Relaxed point defects in La6PtBr10 (P-1)

Each is one defect in a periodic cell, named by the atoms that it adds and removes. Nearby atoms may have rearranged, and its site needn't be the most stable one. Unless it was free, the lattice is the bulk crystal's, which may come from another functional.

One La vacancy (Br30La17Pt3, charge -3), relaxed in r2SCAN+rVV10:
50
Lattice="5.0696 9.465 -0.9814 6.4199 -4.5419 7.8796 11.9685 -4.915 -7.3799" pbc="T T T"
La 11.134 -2.48 -6.372
La 16.042 3.137 -6.292
Br 13.711 -1.968 -4.904
Br 18.461 3.128 -4.634
Br 10.37 3.066 -4.488
Br 9.405 -3.964 -4.201
Br 14.285 1.687 -4.041
Br 18.154 -0.757 -3.708
Br 11.401 6.09 -3.286
Br 10.506 -0.82 -3.248
La 16.914 1.652 -2.426
La 13.477 -0.542 -2.162
La 8.999 1.566 -2.165
La 5.531 -0.483 -1.98
La 6.142 6.941 -2.022
Br 14.097 -3.406 -1.488
La 16.968 -2.461 -1.355
Br 7.771 4.172 -1.443
La 8.936 -2.472 -1.116
Br 19.63 1.932 -0.886
Br 18.826 -5.3 -0.766
Br 11.769 1.79 -0.776
Br 3.992 1.88 -0.84
Br 10.568 -5.218 -0.612
Pt 15.714 0.047 -0.366
Pt 7.747 0.019 -0.155
Br 12.643 5.267 0.129
Br 19.583 -1.787 0.172
Br 3.872 -1.824 0.274
Br 11.552 -1.703 0.329
Br 4.845 5.284 0.275
La 14.448 2.458 0.663
La 6.476 2.493 0.823
Br 16.2 -4.167 1.202
La 14.438 -1.732 1.439
La 17.927 0.535 1.421
La 9.959 0.566 1.671
Br 9.253 3.47 1.83
La 6.432 -1.494 1.88
Br 12.115 -6.016 2.651
Br 13.013 0.71 2.818
Br 5.101 0.903 3.143
Br 9.112 -1.768 3.364
Br 14.155 3.928 3.592
Br 12.967 -2.872 3.964
Br 4.993 -2.793 4.258
Br 9.819 1.456 4.754
La 9.08 4.4 5.034
La 7.624 -3.141 5.759
Pt 11.279 4.845 6.667

One La vacancy (Br30La17Pt3, charge -2, atomic moments summing to 0.5 μB), loosely relaxed in r2SCAN+rVV10:
50
Lattice="5.0696 9.465 -0.9814 6.4199 -4.5419 7.8796 11.9685 -4.915 -7.3799" pbc="T T T"
La 16.015 3.141 -6.385
La 11.127 -2.411 -6.32
Br 13.708 -1.976 -4.902
Br 18.4 3.15 -4.659
Br 10.342 3.076 -4.497
Br 9.409 -3.987 -4.235
Br 14.344 1.679 -4.103
Br 18.194 -0.768 -3.653
Br 10.489 -0.847 -3.264
Br 11.418 6.086 -3.294
La 16.918 1.664 -2.425
La 13.456 -0.523 -2.181
La 9.004 1.551 -2.176
La 5.525 -0.491 -1.99
La 6.206 6.859 -2.045
Br 14.062 -3.392 -1.482
La 16.917 -2.467 -1.366
Br 7.805 4.162 -1.427
La 8.931 -2.483 -1.1
Br 19.639 1.925 -0.893
Br 11.763 1.797 -0.78
Br 4.012 1.891 -0.837
Br 18.851 -5.313 -0.703
Br 10.548 -5.225 -0.626
Pt 15.697 0.046 -0.389
Pt 7.74 0.022 -0.155
Br 19.574 -1.78 0.11
Br 12.644 5.264 0.143
Br 3.872 -1.838 0.27
Br 11.538 -1.701 0.34
Br 4.89 5.297 0.268
La 14.443 2.464 0.653
La 6.485 2.486 0.843
Br 16.184 -4.168 1.199
La 14.418 -1.725 1.434
La 17.902 0.531 1.411
La 9.951 0.555 1.674
Br 9.276 3.479 1.846
La 6.429 -1.497 1.869
Br 12.093 -6.024 2.652
Br 13.014 0.716 2.826
Br 5.111 0.898 3.156
Br 9.067 -1.749 3.421
Br 14.112 3.942 3.602
Br 12.966 -2.877 3.966
Br 5.021 -2.767 4.307
Br 9.855 1.475 4.761
La 9.11 4.413 5.005
La 7.638 -3.145 5.836
Pt 11.327 4.844 6.678

One Pt vacancy (Br30La18Pt2, charge +2), relaxed in r2SCAN+rVV10:
50
Lattice="5.0696 9.465 -0.9814 6.4199 -4.5419 7.8796 11.9685 -4.915 -7.3799" pbc="T T T"
La 15.948 3.066 -6.518
La 14.152 -4.323 -5.705
Br 13.433 -1.422 -5.493
Br 18.406 2.99 -4.824
Br 10.58 2.743 -4.653
Br 9.468 -4.047 -4.291
Br 14.471 1.716 -4.139
Br 18.402 -0.862 -3.489
Br 10.488 -0.906 -3.324
Br 11.336 6.002 -3.23
Br 14.091 -3.266 -2.502
La 16.949 1.602 -2.411
La 13.453 -0.381 -2.169
La 9.045 1.477 -2.19
La 6.435 6.482 -2.129
La 5.555 -0.532 -1.972
La 16.8 -2.451 -1.365
Br 8.203 4.192 -1.337
La 8.942 -2.589 -1.102
Br 19.69 1.795 -0.91
Br 18.315 -5.246 -0.812
Br 10.707 -5.217 -0.664
Br 11.755 1.815 -0.74
Br 3.894 1.827 -0.623
Pt 15.679 0.068 -0.348
Pt 7.78 -0.058 -0.138
Br 19.563 -1.815 0.133
Br 11.703 -1.801 0.248
Br 12.753 5.231 0.175
Br 5.143 5.26 0.322
Br 3.767 -1.779 0.419
La 14.516 2.602 0.608
Br 15.256 -4.179 0.845
La 6.66 2.464 0.872
La 17.905 0.545 1.483
La 17.025 -6.47 1.638
La 14.41 -1.465 1.702
La 10.009 0.396 1.68
La 6.504 -1.591 1.923
Br 9.368 3.281 2.01
Br 12.12 -5.989 2.741
Br 12.972 0.921 2.833
Br 5.058 0.877 3
Br 8.986 -1.701 3.648
Br 13.991 4.062 3.799
Br 12.877 -2.731 4.161
Br 5.053 -2.98 4.336
Br 10.025 1.439 5.002
La 9.307 4.339 5.222
La 7.511 -3.052 6.029

One Pt vacancy (Br30La18Pt2, charge +4), relaxed in r2SCAN+rVV10:
50
Lattice="5.0696 9.465 -0.9814 6.4199 -4.5419 7.8796 11.9685 -4.915 -7.3799" pbc="T T T"
La 15.845 2.872 -6.819
Br 13.218 -1.955 -6.104
La 14.574 -4.475 -5.411
Br 14.541 5.273 -5.404
Br 10.632 2.655 -4.756
Br 18.024 3.204 -4.753
Br 14.433 1.364 -4.407
Br 18.089 -0.815 -3.583
Br 10.568 -0.977 -3.475
Br 11.312 5.954 -3.246
Br 14.093 -3.041 -2.733
La 16.724 1.619 -2.426
La 9.09 1.42 -2.314
La 5.599 -0.554 -1.994
La 13.312 -0.243 -2.006
La 6.788 6.539 -1.966
La 8.99 -2.681 -1.258
La 16.662 -2.395 -1.281
Br 8.475 4.136 -1.269
Br 19.426 1.884 -1.06
Br 17.904 -5.264 -0.937
Br 11.689 1.935 -0.673
Br 10.626 -5.248 -0.643
Br 4.075 1.753 -0.51
Pt 15.567 0.143 -0.261
Pt 7.891 -0.132 -0.227
Br 19.383 -1.738 0.019
Br 11.769 -1.92 0.184
Br 12.838 5.264 0.155
Br 5.553 5.275 0.444
Br 4.03 -1.869 0.57
Br 14.983 -4.122 0.779
La 6.796 2.407 0.789
La 14.471 2.695 0.767
La 16.67 -6.526 1.474
La 10.144 0.259 1.516
La 17.861 0.568 1.506
La 14.364 -1.408 1.827
La 6.733 -1.606 1.937
Br 9.361 3.056 2.244
Br 12.15 -5.939 2.757
Br 12.89 0.992 2.984
Br 5.369 0.829 3.091
Br 9.025 -1.35 3.917
Br 5.439 -3.196 4.262
Br 12.825 -2.644 4.266
Br 8.921 -5.26 4.914
La 8.882 4.492 4.921
Br 10.24 1.972 5.613
La 7.614 -2.858 6.329

One Pt vacancy (Br30La18Pt2, charge -2, atomic moments summing to 1.8 μB), loosely relaxed in r2SCAN+rVV10:
50
Lattice="5.0696 9.465 -0.9814 6.4199 -4.5419 7.8796 11.9685 -4.915 -7.3799" pbc="T T T"
La 15.957 3.183 -6.498
La 14.17 -4.364 -5.716
Br 13.611 -1.43 -5.292
Br 18.466 2.923 -4.762
Br 10.572 2.868 -4.54
Br 9.341 -3.983 -4.183
Br 14.409 1.796 -4.033
Br 18.372 -0.858 -3.553
Br 10.498 -0.846 -3.312
Br 11.333 6.04 -3.2
La 16.949 1.591 -2.428
Br 14.141 -3.359 -2.308
La 13.472 -0.447 -2.18
La 9.017 1.532 -2.168
La 5.518 -0.52 -1.929
La 6.073 7.016 -1.87
Br 7.795 4.211 -1.515
La 16.873 -2.498 -1.313
La 8.959 -2.523 -1.131
Br 18.57 -5.25 -0.881
Br 19.615 1.885 -0.893
Br 11.785 1.792 -0.771
Br 3.889 1.836 -0.671
Br 10.702 -5.225 -0.619
Pt 15.696 0.035 -0.348
Pt 7.772 -0.024 -0.14
Br 12.758 5.231 0.144
Br 19.544 -1.831 0.176
Br 11.686 -1.784 0.278
Br 3.847 -1.848 0.432
Br 4.865 5.248 0.38
La 14.499 2.522 0.654
La 6.59 2.507 0.827
Br 15.663 -4.193 1.014
La 17.396 -7.039 1.394
La 17.932 0.535 1.45
La 14.448 -1.525 1.685
La 10 0.475 1.685
Br 9.337 3.378 1.78
La 6.545 -1.575 1.954
Br 12.115 -6.024 2.728
Br 12.957 0.853 2.826
Br 5.106 0.873 3.03
Br 9.091 -1.771 3.545
Br 14.112 3.984 3.71
Br 12.891 -2.858 4.063
Br 4.935 -2.891 4.257
Br 9.848 1.462 4.796
La 9.283 4.405 5.242
La 7.457 -3.177 5.958

One Pt vacancy (Br30La18Pt2, charge -4), loosely relaxed in r2SCAN+rVV10:
50
Lattice="5.0696 9.465 -0.9814 6.4199 -4.5419 7.8796 11.9685 -4.915 -7.3799" pbc="T T T"
La 16.036 3.248 -6.451
Br 13.643 -1.57 -5.237
Br 18.531 2.987 -4.718
Br 10.646 2.883 -4.52
Br 9.387 -3.989 -4.134
Br 14.442 1.718 -4.048
Br 18.432 -0.91 -3.538
Br 10.557 -0.874 -3.272
Br 11.355 6.023 -3.224
La 16.994 1.536 -2.442
La 8.984 1.481 -2.255
Br 14.173 -3.367 -2.122
La 13.524 -0.478 -2.14
La 5.481 -0.553 -1.958
La 21.222 -0.407 -2.001
La 6.12 6.99 -1.957
Br 7.804 4.146 -1.62
La 16.927 -2.477 -1.243
La 8.963 -2.517 -1.12
Br 18.521 -5.293 -0.825
Br 11.775 1.794 -0.814
Br 19.602 1.989 -0.831
Br 3.851 1.829 -0.748
Br 10.713 -5.246 -0.639
Pt 15.724 0.051 -0.3
Pt 7.735 -0.041 -0.19
Br 12.75 5.259 0.149
Br 3.858 -1.974 0.341
Br 11.684 -1.781 0.32
Br 19.607 -1.816 0.257
Br 4.938 5.307 0.338
La 14.495 2.527 0.626
La 6.531 2.49 0.75
Br 15.656 -4.13 1.127
La 17.334 -6.969 1.474
La 2.233 0.421 1.51
La 17.977 0.566 1.467
La 9.937 0.49 1.65
Br 9.286 3.38 1.63
La 14.473 -1.468 1.765
La 6.466 -1.524 1.953
Br 12.101 -6.011 2.735
Br 12.903 0.888 2.783
Br 5.027 0.922 3.045
Br 9.018 -1.706 3.559
Br 14.068 4.004 3.644
Br 12.813 -2.872 4.029
Br 4.928 -2.974 4.231
Br 9.816 1.587 4.747
La 7.418 -3.235 5.969

One Pt vacancy (Br30La18Pt2, charge +1, atomic moments summing to 2.2 μB), relaxed in r2SCAN+rVV10:
50
Lattice="5.0696 9.465 -0.9814 6.4199 -4.5419 7.8796 11.9685 -4.915 -7.3799" pbc="T T T"
La 15.954 3.156 -6.452
La 14.195 -4.312 -5.619
Br 13.567 -1.375 -5.343
Br 18.467 2.879 -4.794
Br 10.528 2.81 -4.523
Br 9.349 -3.996 -4.228
Br 14.42 1.806 -4.032
Br 18.341 -0.878 -3.536
Br 10.457 -0.868 -3.317
Br 11.336 6.037 -3.205
Br 14.083 -3.357 -2.418
La 16.931 1.571 -2.381
La 13.436 -0.433 -2.175
La 9.011 1.499 -2.106
La 5.507 -0.533 -2.032
La 6.133 6.911 -1.95
Br 7.933 4.22 -1.41
La 16.809 -2.527 -1.316
La 9.008 -2.626 -1.182
Br 18.512 -5.251 -0.851
Br 19.653 1.793 -0.914
Br 11.745 1.795 -0.706
Br 10.739 -5.217 -0.61
Br 3.915 1.83 -0.649
Pt 15.665 0.023 -0.338
Pt 7.792 -0.019 -0.147
Br 19.559 -1.819 0.135
Br 12.757 5.249 0.105
Br 11.676 -1.796 0.283
Br 4.918 5.261 0.343
Br 3.821 -1.769 0.391
La 14.502 2.539 0.662
La 6.611 2.614 0.856
Br 15.527 -4.218 0.957
La 17.312 -6.87 1.453
La 17.899 0.5 1.485
La 14.422 -1.534 1.7
La 10.074 0.457 1.747
La 6.559 -1.534 1.809
Br 9.37 3.358 1.912
Br 12.142 -6.025 2.73
Br 12.988 0.877 2.876
Br 5.147 0.889 3.006
Br 9.032 -1.764 3.528
Br 14.089 4.026 3.73
Br 12.881 -2.805 4.137
Br 5.048 -2.874 4.213
Br 9.879 1.398 4.852
La 9.263 4.353 5.116
La 7.499 -3.119 5.961

One Pt vacancy (Br30La18Pt2, charge +3, atomic moments summing to 0.5 μB), relaxed in r2SCAN+rVV10:
50
Lattice="5.0696 9.465 -0.9814 6.4199 -4.5419 7.8796 11.9685 -4.915 -7.3799" pbc="T T T"
La 15.792 2.857 -6.853
Br 13.246 -1.816 -6.113
Br 14.537 5.294 -5.427
Br 18.033 3.194 -4.793
Br 10.623 2.666 -4.742
Br 14.41 1.378 -4.391
Br 10.564 -0.983 -3.469
Br 18.168 -0.82 -3.543
Br 11.32 5.948 -3.248
Br 14.077 -3.044 -2.771
La 16.73 1.606 -2.451
La 9.097 1.413 -2.315
La 5.612 -0.552 -1.981
La 13.31 -0.257 -2.014
La 6.76 6.499 -1.968
La 16.643 -2.384 -1.319
Br 8.465 4.125 -1.262
La 8.975 -2.65 -1.228
Br 17.907 -5.244 -0.969
Br 19.439 1.879 -1.032
Br 10.618 -5.253 -0.67
Br 11.691 1.935 -0.677
Br 4.136 1.799 -0.54
Pt 15.563 0.135 -0.279
Pt 7.897 -0.114 -0.217
Br 19.319 -1.788 0.05
Br 11.769 -1.922 0.189
Br 12.845 5.266 0.181
Br 4.02 -1.867 0.545
Br 5.548 5.259 0.477
La 14.484 2.665 0.743
Br 14.993 -4.112 0.771
La 6.812 2.399 0.83
La 16.7 -6.485 1.479
La 10.145 0.267 1.523
La 17.843 0.562 1.496
La 14.366 -1.398 1.82
La 2.512 0.472 1.835
La 6.735 -1.59 1.953
Br 9.381 3.056 2.281
Br 12.141 -5.937 2.761
Br 12.894 0.996 2.979
Br 5.29 0.831 3.052
Br 9.049 -1.365 3.904
Br 5.428 -3.183 4.298
Br 12.838 -2.653 4.252
Br 8.92 -5.278 4.94
La 8.977 4.455 5.056
Br 10.213 1.831 5.623
La 7.659 -2.837 6.363

One Pt vacancy (Br30La18Pt2, charge -1, atomic moments summing to 1.3 μB), relaxed in r2SCAN+rVV10:
50
Lattice="5.0696 9.465 -0.9814 6.4199 -4.5419 7.8796 11.9685 -4.915 -7.3799" pbc="T T T"
La 15.962 3.156 -6.471
La 14.185 -4.4 -5.758
Br 13.591 -1.469 -5.294
Br 18.468 2.913 -4.75
Br 10.582 2.845 -4.574
Br 9.363 -3.992 -4.223
Br 14.431 1.75 -4.054
Br 18.346 -0.884 -3.505
Br 10.5 -0.869 -3.341
Br 11.353 6.036 -3.221
La 16.933 1.572 -2.396
Br 14.103 -3.354 -2.291
La 13.451 -0.457 -2.163
La 9.033 1.516 -2.186
La 5.543 -0.518 -1.959
La 6.155 6.945 -1.947
Br 7.908 4.2 -1.477
La 16.82 -2.51 -1.305
La 8.968 -2.521 -1.131
Br 19.612 1.85 -0.911
Br 18.539 -5.221 -0.844
Br 11.768 1.797 -0.751
Br 3.911 1.847 -0.683
Br 10.697 -5.231 -0.63
Pt 15.68 0.041 -0.34
Pt 7.781 -0.02 -0.141
Br 19.546 -1.811 0.147
Br 12.75 5.248 0.141
Br 11.686 -1.78 0.282
Br 3.863 -1.853 0.407
Br 4.941 5.257 0.358
La 14.49 2.548 0.654
La 6.614 2.511 0.821
Br 15.587 -4.203 1.034
La 17.338 -6.938 1.398
La 17.922 0.545 1.461
La 14.435 -1.502 1.701
La 10 0.46 1.699
La 6.534 -1.556 1.933
Br 9.344 3.371 1.87
Br 12.126 -6.01 2.716
Br 12.959 0.88 2.847
Br 5.067 0.889 3.012
Br 9.03 -1.75 3.571
Br 14.112 4.026 3.706
Br 12.889 -2.819 4.082
Br 4.93 -2.863 4.258
Br 9.88 1.435 4.835
La 9.288 4.382 5.184
La 7.449 -3.15 5.976

One Pt vacancy (Br30La18Pt2, charge -3, atomic moments summing to 0.5 μB), relaxed in r2SCAN+rVV10:
50
Lattice="5.0696 9.465 -0.9814 6.4199 -4.5419 7.8796 11.9685 -4.915 -7.3799" pbc="T T T"
La 15.946 3.2 -6.409
Br 13.634 -1.526 -5.255
Br 18.498 2.94 -4.742
Br 10.601 2.886 -4.528
Br 9.348 -3.954 -4.141
Br 14.377 1.756 -4.02
Br 18.403 -0.882 -3.559
Br 10.528 -0.843 -3.277
Br 11.357 6.032 -3.207
La 16.943 1.535 -2.441
Br 14.134 -3.386 -2.191
La 13.498 -0.488 -2.159
La 9.011 1.527 -2.206
La 21.227 -0.463 -2.077
La 5.523 -0.536 -1.955
La 6.087 7.052 -1.925
Br 7.783 4.187 -1.559
La 16.888 -2.478 -1.293
La 8.976 -2.507 -1.123
Br 18.572 -5.262 -0.86
Br 19.593 1.914 -0.879
Br 11.782 1.791 -0.774
Br 3.893 1.843 -0.723
Br 10.699 -5.247 -0.633
Pt 15.701 0.048 -0.309
Pt 7.76 -0.016 -0.156
Br 12.752 5.258 0.148
Br 19.554 -1.827 0.219
Br 11.681 -1.776 0.31
Br 3.871 -1.907 0.376
Br 4.908 5.287 0.355
La 14.498 2.521 0.653
La 6.573 2.511 0.797
Br 15.685 -4.172 1.075
La 17.362 -7.045 1.393
La 17.953 0.545 1.456
La 2.21 0.476 1.56
La 14.462 -1.523 1.711
La 9.978 0.491 1.673
Br 9.326 3.383 1.714
La 6.516 -1.546 1.952
Br 12.133 -6.018 2.725
Br 12.935 0.85 2.816
Br 5.069 0.901 3.027
Br 9.05 -1.725 3.551
Br 14.117 3.994 3.652
Br 12.863 -2.862 4.055
Br 4.924 -2.906 4.225
Br 9.844 1.509 4.762
La 7.435 -3.206 5.946

One Pt vacancy (Br30La18Pt2, charge -5, atomic moments summing to 0.4 μB), loosely relaxed in r2SCAN+rVV10:
50
Lattice="5.0696 9.465 -0.9814 6.4199 -4.5419 7.8796 11.9685 -4.915 -7.3799" pbc="T T T"
La 15.982 3.254 -6.426
Br 13.66 -1.575 -5.284
Br 18.471 2.957 -4.691
Br 10.579 2.851 -4.514
Br 9.32 -3.954 -4.114
Br 14.348 1.739 -4.059
Br 18.596 -0.941 -3.483
Br 10.664 -0.879 -3.309
Br 11.251 5.954 -3.169
La 16.886 1.415 -2.454
La 8.93 1.39 -2.267
La 13.582 -0.54 -2.171
Br 14.04 -3.451 -2.043
La 5.602 -0.572 -1.957
La 21.328 -0.434 -1.934
La 6.093 7.065 -1.943
Br 7.792 4.127 -1.602
La 16.806 -2.449 -1.354
La 8.887 -2.428 -1.2
Br 18.528 -5.29 -0.86
Br 19.577 1.924 -0.869
Br 3.935 1.84 -0.766
Br 11.782 1.784 -0.841
Br 10.655 -5.299 -0.679
Pt 15.71 0.062 -0.221
Pt 7.752 0.043 -0.049
Br 19.539 -1.83 0.242
Br 12.743 5.316 0.158
Br 11.661 -1.787 0.301
Br 3.886 -1.952 0.39
Br 4.945 5.326 0.367
La 14.494 2.536 0.641
La 6.591 2.561 0.821
Br 15.7 -4.145 1.102
La 2.147 0.414 1.42
La 17.387 -7.044 1.47
La 17.941 0.554 1.5
La 10.022 0.543 1.644
Br 9.4 3.441 1.608
La 14.433 -1.502 1.74
La 6.522 -1.477 2.011
Br 12.126 -6.003 2.7
Br 12.935 0.891 2.833
Br 4.933 0.961 2.996
Br 9.127 -1.707 3.525
Br 14.173 3.984 3.631
Br 12.761 -2.817 4.052
Br 4.919 -2.91 4.273
Br 9.805 1.579 4.727
La 7.517 -3.186 5.855

One Br vacancy (Br29La18Pt3, charge +1), relaxed in r2SCAN+rVV10:
50
Lattice="5.0696 9.465 -0.9814 6.4199 -4.5419 7.8796 11.9685 -4.915 -7.3799" pbc="T T T"
Pt 11.983 -4.905 -7.332
La 15.803 3.044 -6.261
La 14.235 -4.369 -5.54
Br 13.609 -1.384 -5.296
Br 18.393 2.837 -4.684
Br 10.532 2.863 -4.619
Br 9.314 -3.949 -4.197
Br 14.284 2.089 -3.631
Br 18.323 -0.922 -3.5
Br 10.486 -0.712 -3.475
Br 11.26 6.136 -3.312
Br 14.066 -3.419 -2.395
La 16.884 1.441 -2.338
La 13.388 -0.496 -2.151
La 9.015 1.642 -2.187
La 5.532 -0.439 -1.969
La 6.185 6.91 -1.899
La 8.963 -2.368 -1.38
Br 7.876 4.257 -1.381
La 16.818 -2.596 -1.329
Br 19.61 1.795 -0.949
Br 18.564 -5.241 -0.787
Br 11.739 1.795 -0.72
Br 3.941 1.85 -0.573
Pt 15.623 -0.058 -0.33
Pt 7.799 0.004 -0.189
Br 11.638 -1.905 0.167
Br 19.5 -1.799 0.167
Br 3.859 -1.789 0.43
Br 4.908 5.256 0.414
Br 8.191 -4.272 0.837
La 14.367 2.367 0.799
Br 15.52 -4.259 0.92
La 6.642 2.515 0.882
La 17.861 0.561 1.441
La 17.283 -6.879 1.486
La 10.039 0.48 1.623
La 14.378 -1.624 1.667
La 6.626 -1.676 1.787
Br 9.396 3.392 1.895
Br 11.991 -5.955 2.422
Br 12.947 0.75 2.925
Br 5.241 0.759 3.057
Br 9.168 -1.774 3.428
Br 14.101 3.969 3.701
Br 12.866 -2.808 4.085
Br 5.117 -2.879 4.239
Br 9.907 1.463 4.884
La 9.276 4.385 5.135
La 7.661 -3.023 5.853

One Br vacancy (Br29La18Pt3, charge -1), relaxed in r2SCAN+rVV10:
50
Lattice="5.0696 9.465 -0.9814 6.4199 -4.5419 7.8796 11.9685 -4.915 -7.3799" pbc="T T T"
La 15.602 2.996 -6.456
La 14.168 -4.421 -5.583
Br 13.551 -1.497 -5.309
Br 18.242 2.856 -4.776
Br 10.634 2.793 -4.612
Br 9.35 -4.018 -4.136
Br 14.276 1.729 -3.922
Br 18.25 -0.858 -3.624
Br 10.495 -0.872 -3.349
Br 11.345 6.018 -3.174
Br 14.146 -3.44 -2.365
La 16.874 1.537 -2.367
La 9.065 1.54 -2.204
La 13.44 -0.544 -2.102
La 5.6 -0.535 -1.965
La 6.184 6.936 -1.991
Br 7.943 4.224 -1.462
La 16.949 -2.495 -1.271
La 8.986 -2.545 -1.145
Br 19.591 1.948 -0.976
Br 18.618 -5.19 -0.738
Br 11.804 1.807 -0.744
Br 10.698 -5.247 -0.609
Br 3.929 1.788 -0.622
Pt 23.435 0.008 -0.498
Pt 15.662 -0.006 -0.32
Pt 7.825 -0.006 -0.16
Br 12.79 5.243 0.179
Br 11.698 -1.804 0.297
Br 4.939 5.249 0.294
Br 3.851 -1.81 0.435
La 14.566 2.513 0.706
La 6.648 2.53 0.807
Br 15.574 -4.193 0.962
La 18.002 0.418 1.375
La 17.233 -6.917 1.485
La 10.051 0.539 1.631
La 14.451 -1.525 1.73
La 6.587 -1.541 1.896
Br 9.365 3.445 1.892
Br 12.239 -6.063 2.715
Br 12.969 0.883 2.893
Br 5.163 0.882 3.025
Br 9.195 -1.713 3.453
Br 14.166 4.037 3.696
Br 12.882 -2.805 4.116
Br 4.974 -2.746 4.298
Br 9.848 1.518 4.89
La 9.13 4.413 5.187
La 7.589 -3.02 5.804

One interstitial La atom (Br30La19Pt3, charge +3, atomic moments summing to 0.9 μB), loosely relaxed in r2SCAN+rVV10:
52
Lattice="5.0696 9.465 -0.9814 6.4199 -4.5419 7.8796 11.9685 -4.915 -7.3799" pbc="T T T"
La 15.88 3.011 -6.328
La 14.279 -4.364 -5.552
Br 13.581 -1.454 -5.328
Br 18.496 2.779 -4.689
Br 10.564 2.694 -4.638
Br 9.375 -4.081 -4.134
Br 14.328 1.778 -3.926
Br 18.281 -0.822 -3.557
Br 10.461 -0.892 -3.382
Br 11.306 5.964 -3.163
Br 14.003 -3.379 -2.387
La 16.832 1.54 -2.251
La 13.344 -0.432 -2.166
La 9.074 1.509 -2.154
La 5.61 -0.542 -1.978
La 6.309 6.738 -1.954
La 15.718 -5.799 -1.803
Br 8.015 4.188 -1.358
La 16.903 -2.451 -1.339
La 9.007 -2.587 -1.166
Pt 5.103 9.373 -0.96
Br 18.566 -5.273 -0.815
Br 19.56 1.652 -0.797
Br 11.785 1.802 -0.704
Br 3.973 1.777 -0.561
Br 10.765 -5.232 -0.538
Pt 15.624 0.053 -0.276
Pt 7.839 -0.049 -0.139
Br 12.761 5.193 0.113
Br 11.725 -1.817 0.233
Br 19.538 -1.844 0.192
Br 4.993 5.233 0.362
Br 3.875 -1.805 0.472
Br 15.506 -4.265 0.838
La 6.692 2.494 0.845
La 14.453 2.644 0.758
La 17.234 -6.9 1.542
La 14.423 -1.514 1.665
La 10.081 0.417 1.703
La 17.903 0.509 1.661
La 6.632 -1.607 1.848
Br 9.395 3.295 1.979
Br 12.167 -6.052 2.745
Br 13.028 0.846 2.91
Br 5.188 0.763 3.221
Br 9.142 -1.833 3.521
Br 14.14 3.976 3.756
Br 5.182 -3.133 4.13
Br 12.969 -2.836 4.07
Br 9.976 1.338 4.934
La 9.226 4.196 5.111
La 7.659 -3.124 5.943

One interstitial La atom (Br30La19Pt3, charge +1, atomic moments summing to 1 μB), loosely relaxed in r2SCAN+rVV10:
52
Lattice="5.0696 9.465 -0.9814 6.4199 -4.5419 7.8796 11.9685 -4.915 -7.3799" pbc="T T T"
La 15.825 3.048 -6.278
La 14.222 -4.339 -5.608
Br 13.582 -1.412 -5.347
Br 18.54 2.761 -4.757
Br 10.552 2.709 -4.655
Br 9.301 -4.028 -4.14
Br 14.248 1.837 -3.892
Br 18.315 -0.795 -3.561
Br 10.472 -0.861 -3.38
Br 11.273 5.991 -3.168
Br 13.926 -3.39 -2.394
La 16.829 1.59 -2.334
La 9.046 1.542 -2.192
La 13.368 -0.421 -2.115
La 5.587 -0.524 -1.986
La 6.224 6.878 -1.957
La 15.738 -5.8 -1.832
Br 7.963 4.235 -1.414
La 16.823 -2.357 -1.349
La 8.983 -2.544 -1.192
Pt 5.097 9.441 -0.967
Br 18.565 -5.205 -0.863
Br 19.505 1.729 -0.788
Br 11.761 1.857 -0.736
Br 10.739 -5.191 -0.574
Br 3.978 1.824 -0.605
Pt 15.594 0.093 -0.281
Pt 7.819 0.002 -0.167
Br 12.764 5.259 0.113
Br 19.502 -1.796 0.182
Br 11.671 -1.782 0.26
Br 3.871 -1.771 0.449
Br 4.946 5.272 0.351
La 14.462 2.609 0.721
Br 15.485 -4.253 0.829
La 6.676 2.549 0.82
La 17.244 -6.92 1.517
La 17.829 0.53 1.575
La 14.369 -1.515 1.707
La 10.068 0.512 1.651
La 6.625 -1.528 1.846
Br 9.363 3.373 1.915
Br 12.159 -6.003 2.743
Br 12.978 0.879 2.911
Br 5.136 0.832 3.177
Br 9.186 -1.754 3.449
Br 14.147 4.014 3.717
Br 5.225 -3.103 4.069
Br 12.878 -2.783 4.117
Br 9.911 1.452 4.888
La 9.247 4.357 5.165
La 7.69 -3.046 5.856

One interstitial La atom (Br30La19Pt3, charge +2, atomic moments summing to 0.6 μB), relaxed in r2SCAN+rVV10:
52
Lattice="5.0696 9.465 -0.9814 6.4199 -4.5419 7.8796 11.9685 -4.915 -7.3799" pbc="T T T"
La 15.866 2.985 -6.264
La 14.249 -4.383 -5.607
Br 13.605 -1.45 -5.33
Br 18.546 2.74 -4.695
Br 10.563 2.704 -4.616
Br 9.344 -4.082 -4.117
Br 14.271 1.798 -3.881
Br 18.311 -0.827 -3.547
Br 10.472 -0.907 -3.368
Br 11.3 5.954 -3.162
Br 13.973 -3.396 -2.367
La 16.832 1.546 -2.295
La 9.076 1.507 -2.165
La 13.361 -0.439 -2.136
La 5.607 -0.561 -1.968
La 6.272 6.811 -1.934
La 15.741 -5.805 -1.804
Br 7.989 4.181 -1.368
La 16.888 -2.418 -1.336
La 8.999 -2.591 -1.166
Pt 5.104 9.381 -0.954
Br 18.576 -5.269 -0.846
Br 19.536 1.689 -0.806
Br 11.782 1.808 -0.703
Br 3.989 1.788 -0.604
Br 10.773 -5.227 -0.541
Pt 15.626 0.037 -0.272
Pt 7.844 -0.039 -0.15
Br 12.772 5.186 0.116
Br 19.526 -1.843 0.216
Br 11.716 -1.821 0.252
Br 4.997 5.225 0.39
Br 3.89 -1.817 0.462
La 14.478 2.603 0.748
Br 15.506 -4.283 0.851
La 6.681 2.5 0.862
La 17.27 -6.971 1.541
La 17.884 0.502 1.63
La 14.405 -1.53 1.71
La 10.085 0.437 1.695
La 6.645 -1.597 1.847
Br 9.391 3.307 1.961
Br 12.185 -6.049 2.748
Br 13.01 0.851 2.918
Br 5.168 0.763 3.204
Br 9.197 -1.841 3.463
Br 14.172 3.968 3.728
Br 5.163 -3.105 4.109
Br 12.938 -2.839 4.1
Br 9.951 1.354 4.925
La 9.267 4.251 5.167
La 7.679 -3.11 5.869
